Relaxed structures: Fm-3m NaBr(100) on P4/nmm BaHfN2(001)

5 cells of NaBr(100) on 5 of BaHfN2(001), with [03-1] along [120]; the film is strained by −1.0% and −1.0% in the plane and +0.6% along its normal. The learned potential PET-MAD placed the film on the substrate, for up to three pairs of terminations. DFT then relaxed up to 6 Å on each side of the interface, with the rest of the substrate held and the rest of the film rigid, and the same atoms of each slab alone.

The interface (30 Ba, 35 Br, 30 Hf, 60 N and 35 Na atoms), relaxed in r2SCAN+rVV10:
190
Lattice="4.1228 8.2456 0 -8.2456 4.1228 0 0 0 57.6" pbc="T T F"
Ba 0.004 2.057 6.746
Ba -4.119 6.18 6.746
Ba 0.004 6.18 6.746
Ba -4.119 10.303 6.746
Ba 0.004 10.303 6.746
N -6.191 4.116 7.094
N -2.068 4.116 7.094
N 2.055 4.116 7.094
N -2.068 8.239 7.094
N 2.055 8.239 7.094
Hf -6.185 4.12 9.058
Hf -2.062 4.12 9.058
Hf 2.061 4.12 9.058
Hf -2.062 8.243 9.058
Hf 2.061 8.243 9.058
N -2.06 2.059 9.78
N -4.123 4.122 9.779
N 0 4.122 9.779
N -6.183 6.182 9.78
N -2.06 6.182 9.78
N 2.063 6.182 9.78
N -4.123 8.244 9.779
N 0 8.244 9.779
N 4.123 8.244 9.779
N -2.06 10.305 9.78
Hf -4.122 2.061 10.49
Hf 0.001 2.061 10.49
Hf -4.122 6.184 10.49
Hf 0.001 6.184 10.49
Hf -4.122 10.306 10.49
N -4.123 2.061 12.469
N 0 2.061 12.469
N -4.123 6.184 12.469
N 0 6.184 12.469
N -4.123 10.307 12.469
Ba -6.184 4.123 12.686
Ba -2.061 4.123 12.686
Ba 2.061 4.123 12.686
Ba -2.061 8.246 12.686
Ba 2.061 8.246 12.686
Ba -4.123 2.061 15.218
Ba 0 2.061 15.218
Ba -4.123 6.184 15.218
Ba 0 6.184 15.218
Ba -4.123 10.307 15.218
N -6.184 4.123 15.436
N -2.061 4.123 15.436
N 2.061 4.123 15.436
N -2.061 8.246 15.436
N 2.061 8.246 15.436
Hf -6.184 4.123 17.415
Hf -2.061 4.123 17.415
Hf 2.061 4.123 17.415
Hf -2.061 8.246 17.415
Hf 2.061 8.246 17.415
N 0 0 18.13
N -2.061 2.061 18.13
N -4.123 4.123 18.13
N 0 4.123 18.13
N -6.184 6.184 18.13
N -2.061 6.184 18.13
N 2.061 6.184 18.13
N -4.123 8.246 18.13
N 0 8.246 18.13
N -2.061 10.307 18.13
Hf -4.123 2.061 18.845
Hf 0 2.061 18.845
Hf -4.123 6.184 18.845
Hf 0 6.184 18.845
Hf -4.123 10.307 18.845
N -4.123 2.061 20.825
N 0 2.061 20.825
N -4.123 6.184 20.825
N 0 6.184 20.825
N -4.123 10.307 20.825
Ba -6.184 4.123 21.042
Ba -2.061 4.123 21.042
Ba 2.061 4.123 21.042
Ba -2.061 8.246 21.042
Ba 2.061 8.246 21.042
Ba -4.123 2.061 23.574
Ba 0 2.061 23.574
Ba -4.123 6.184 23.574
Ba 0 6.184 23.574
Ba -4.123 10.307 23.574
N -6.184 4.123 23.791
N -2.061 4.123 23.791
N 2.061 4.123 23.791
N -2.061 8.246 23.791
N 2.061 8.246 23.791
Hf -6.184 4.122 25.758
Hf -2.057 4.128 25.769
Hf 2.055 4.127 25.769
Hf -2.055 8.24 25.77
Hf 2.056 8.238 25.77
N -2.062 2.06 26.459
N -4.119 4.126 26.456
N -0.003 4.134 26.517
N -6.189 6.187 26.454
N -2.049 6.186 26.518
N 2.048 6.18 26.52
N -4.123 8.245 26.459
N 0.002 8.231 26.521
N 4.119 8.239 26.454
N -2.057 10.302 26.457
Hf -4.124 2.069 27.183
Hf 0.001 2.051 27.18
Hf -4.132 6.182 27.181
Hf -4.114 10.306 27.182
Hf -0.001 6.181 27.267
N -0.038 2.003 29.136
N -4.082 2.116 29.14
N -4.18 6.224 29.137
N -4.067 10.268 29.139
N -0.005 6.178 29.268
Ba -2.048 4.044 29.44
Ba -2.132 8.226 29.441
Ba -6.107 8.255 29.439
Ba 2.045 8.316 29.439
Ba -6.189 4.117 29.456
Na -0.016 6.141 31.762
Br -0.46 3.296 32.775
Br 2.797 5.685 32.775
Br -2.849 6.543 32.771
Br 0.398 8.942 32.772
Br -6.215 4.054 32.902
Na -3.351 3.583 33.022
Na -5.746 6.916 33.027
Na 3.293 8.643 33.043
Na -2.561 9.436 33.04
Na -0.43 3.288 35.81
Na 2.791 5.711 35.816
Na -2.856 6.506 35.809
Na 0.365 8.935 35.815
Br -3.342 3.606 35.878
Na -6.215 4.05 35.915
Br -0.032 6.112 35.91
Br -5.775 6.924 35.88
Br 3.277 8.613 35.886
Br -2.536 9.42 35.885
Br -0.445 3.224 38.831
Na -3.331 3.637 38.831
Br -6.217 4.049 38.831
Na -0.032 6.11 38.831
Br -2.918 6.522 38.831
Na -5.804 6.935 38.831
Na 3.266 8.584 38.831
Br 0.38 8.996 38.831
Na -2.506 9.408 38.831
Br -5.392 9.821 38.831
Na -0.445 3.224 41.794
Br -3.331 3.637 41.794
Na -6.217 4.049 41.794
Br -0.032 6.11 41.794
Na -2.918 6.522 41.794
Br -5.804 6.935 41.794
Br 3.266 8.584 41.794
Na 0.38 8.996 41.794
Br -2.506 9.408 41.794
Na -5.392 9.821 41.794
Br -0.445 3.224 44.757
Na -3.331 3.637 44.757
Br -6.217 4.049 44.757
Na -0.032 6.11 44.757
Br -2.918 6.522 44.757
Na -5.804 6.935 44.757
Na 3.266 8.584 44.757
Br 0.38 8.996 44.757
Na -2.506 9.408 44.757
Br -5.392 9.821 44.757
Na -0.434 3.228 47.739
Br -3.327 3.635 47.702
Na -6.206 4.052 47.739
Br -0.029 6.109 47.702
Na -2.908 6.526 47.739
Br -5.801 6.933 47.702
Br 3.269 8.582 47.702
Na 0.391 9 47.739
Br -2.502 9.407 47.702
Na -5.381 9.824 47.739
Na -3.325 3.635 50.61
Na -0.027 6.109 50.61
Na -5.798 6.934 50.61
Na 3.272 8.583 50.61
Na -2.5 9.408 50.61
Br -0.439 3.221 50.747
Br -6.211 4.045 50.747
Br -2.913 6.519 50.747
Br 0.385 8.993 50.747
Br -5.387 9.817 50.747

The strained slab of Fm-3m NaBr(100) alone (35 Br and 35 Na atoms), relaxed in r2SCAN+rVV10:
70
Lattice="4.1228 8.2456 0 -8.2456 4.1228 0 0 0 32" pbc="T T F"
Br -0.44 3.211 7.049
Br -2.916 6.507 7.05
Br -6.214 4.035 7.053
Br 0.381 8.982 7.05
Br -5.39 9.808 7.05
Na -3.328 3.622 7.191
Na -0.029 6.1 7.181
Na -5.799 6.923 7.191
Na 3.269 8.575 7.193
Na -2.506 9.398 7.193
Na -0.446 3.214 10.049
Na -2.919 6.508 10.049
Br -3.333 3.622 10.094
Na -6.218 4.036 10.054
Br -0.036 6.096 10.093
Br -5.808 6.921 10.095
Br 3.263 8.57 10.094
Na 0.378 8.981 10.05
Br -2.51 9.394 10.094
Na -5.397 9.809 10.05
Br -0.452 3.212 13.034
Na -3.338 3.624 13.034
Br -6.224 4.036 13.034
Na -0.039 6.098 13.034
Br -2.925 6.51 13.034
Na -5.811 6.922 13.034
Na 3.259 8.571 13.034
Br 0.373 8.984 13.034
Na -2.513 9.396 13.034
Br -5.399 9.808 13.034
Na -0.452 3.212 15.998
Br -3.338 3.624 15.998
Na -6.224 4.036 15.998
Br -0.039 6.098 15.998
Na -2.925 6.51 15.998
Br -5.811 6.922 15.998
Br 3.259 8.571 15.998
Na 0.373 8.984 15.998
Br -2.513 9.396 15.998
Na -5.399 9.808 15.998
Br -0.452 3.212 18.961
Na -3.338 3.624 18.961
Br -6.224 4.036 18.961
Na -0.039 6.098 18.961
Br -2.925 6.51 18.961
Na -5.811 6.922 18.961
Na 3.259 8.571 18.961
Br 0.373 8.984 18.961
Na -2.513 9.396 18.961
Br -5.399 9.808 18.961
Na -0.441 3.215 21.942
Br -3.334 3.622 21.905
Na -6.213 4.04 21.942
Br -0.036 6.096 21.905
Na -2.914 6.514 21.942
Br -5.808 6.921 21.905
Br 3.263 8.57 21.905
Na 0.384 8.987 21.942
Br -2.509 9.394 21.905
Na -5.388 9.812 21.942
Na -3.332 3.623 24.814
Na -0.033 6.097 24.814
Na -5.805 6.921 24.814
Na 3.265 8.57 24.814
Na -2.507 9.395 24.814
Br -0.446 3.208 24.951
Br -6.218 4.033 24.951
Br -2.92 6.506 24.951
Br 0.378 8.98 24.951
Br -5.393 9.805 24.951
